Relaxed surfaces of KSbTe2 (Fd-3m)

Miller indices refer to the conventional cell with roughly a = 13.2 Å. A slab's termination, or an adsorbate's site, needn't be the most stable one. Unless it was free, the lattice is the bulk crystal's, which may come from another functional.

A (100) slab (8 K, 8 Sb and 16 Te atoms), relaxed in r2SCAN:
32
Lattice="9.3022 0 0 0 9.3022 0 0 0 25.7612" pbc="T T F"
K 4.715 4.651 7.635
K 9.238 4.651 7.635
Te 6.977 2.01 7.854
Te 6.977 7.292 7.854
Te 2.326 2.219 8.093
Te 2.326 7.083 8.093
Sb 4.814 0 8.154
Sb 9.14 0 8.154
Te 0.113 0 10.939
Te 4.539 0 10.939
Sb 2.326 2.518 10.909
Sb 2.326 6.785 10.909
Te 0.295 4.651 11.12
Te 4.356 4.651 11.12
K 6.977 2.41 11.282
K 6.977 6.892 11.282
K 0.084 0 14.479
K 4.567 0 14.479
Te 2.326 2.621 14.642
Te 2.326 6.681 14.642
Te 6.977 2.438 14.822
Te 6.977 6.864 14.822
Sb 0.192 4.651 14.852
Sb 4.459 4.651 14.852
Sb 6.977 2.163 17.607
Sb 6.977 7.139 17.607
Te 4.758 4.651 17.668
Te 9.195 4.651 17.668
Te 4.966 0 17.907
Te 8.987 0 17.907
K 2.326 2.261 18.126
K 2.326 7.041 18.126

A (210) slab (16 K, 16 Sb and 32 Te atoms), relaxed in r2SCAN with the first 30 atoms held:
64
Lattice="13.1553 0 0 -6.5777 14.7081 0 0 0 26.3048" pbc="T T F"
Sb 0 5.883 10.946
K 6.578 5.883 10.946
Te 10.034 6.108 10.871
K -3.289 13.237 10.946
Sb 3.289 13.237 10.946
Te 3.121 5.659 11.021
Te 6.41 13.312 11.171
Te -0.167 8.75 12.192
Te 3.121 1.695 12.342
Sb 0 1.471 12.417
K 6.578 1.471 12.417
Sb -3.289 8.825 12.417
K 3.289 8.825 12.417
Te 10.034 1.246 12.492
Te 6.745 8.9 12.642
Te 0.167 4.338 13.663
Te 3.456 11.991 13.813
Sb 3.289 4.412 13.888
K 9.867 4.412 13.888
K 0 11.766 13.888
Sb 6.578 11.766 13.888
Te -3.456 11.542 13.963
Te 6.41 4.487 14.112
Te 6.41 14.633 15.134
Te 9.699 7.579 15.284
K 3.289 0 15.359
Sb 9.867 0 15.359
Te 3.456 7.13 15.433
K 0 7.354 15.359
Sb 6.578 7.354 15.359
Te 7.033 7.198 7.775
K 12.973 0.132 7.904
K 3.606 7.246 7.934
Te 3.188 0.197 8.045
Te 3.005 14.567 8.179
Te 0.209 7.259 8.282
Sb 6.736 0.012 8.397
Sb 9.683 7.553 8.376
Te 6.281 2.671 9.225
K 9.73 3.058 9.249
K 6.525 10.237 9.366
Te 3.069 10.43 9.435
Sb 3.168 2.529 9.537
Sb 0.28 9.804 9.535
Te -3.221 10.093 9.536
Te 0.031 3.054 9.742
Te 0.179 13.207 10.785
Te 6.758 0.034 15.516
Te 6.611 10.183 16.564
Te 3.352 3.147 16.769
Sb 6.855 3.432 16.77
Sb -3.413 10.717 16.77
Te 9.644 2.811 16.867
K -0.056 3.001 16.937
K 3.15 10.18 17.055
Te -0.301 10.568 17.082
Sb 3.103 5.685 17.931
Sb 0.152 13.228 17.906
Te 6.787 5.975 18.024
Te 2.998 13.375 18.126
Te -3.391 13.047 18.264
K 10.181 5.992 18.371
K 6.391 13.104 18.401
Te 0.452 6.041 18.527

A (110) slab (12 K, 12 Sb and 24 Te atoms), relaxed in r2SCAN:
48
Lattice="9.3022 0 0 0 13.1553 0 0 0 29.9867" pbc="T T F"
Te 2.326 6.961 7.712
K 2.326 3.578 7.876
Te 2.326 0.215 8.271
Sb 2.326 9.612 8.488
K 4.659 6.501 10.177
K 9.294 6.501 10.177
Sb 0.278 0.272 10.334
Sb 4.373 0.272 10.334
Te 4.835 3.062 10.341
Te 9.118 3.062 10.341
Te 0.265 9.859 10.414
Te 4.386 9.859 10.414
Te 2.326 13.082 12.345
Te 6.977 0.223 12.494
Sb 6.977 3.099 12.632
K 6.977 9.94 12.63
K 2.326 3.326 12.688
Sb 2.326 9.532 12.719
Te 2.326 6.689 12.817
Te 6.977 6.504 12.91
Te 4.922 3.39 14.993
Te 9.031 3.39 14.993
Sb 4.816 6.491 14.993
Sb 9.137 6.491 14.993
Te 0.179 9.602 14.993
Te 4.473 9.602 14.993
K 4.656 13.093 14.993
K 9.298 13.093 14.993
Te 6.977 6.504 17.077
Te 2.326 6.689 17.17
K 2.326 3.326 17.299
Sb 2.326 9.532 17.267
Sb 6.977 3.099 17.354
K 6.977 9.94 17.357
Te 6.977 0.223 17.492
Te 2.326 13.082 17.642
Te 4.835 3.062 19.646
Te 9.118 3.062 19.646
Te 0.265 9.859 19.573
Te 4.386 9.859 19.573
Sb 0.278 0.272 19.653
Sb 4.373 0.272 19.653
K 4.659 6.501 19.81
K 9.294 6.501 19.81
Sb 2.326 9.612 21.499
Te 2.326 0.215 21.716
K 2.326 3.578 22.111
Te 2.326 6.961 22.275
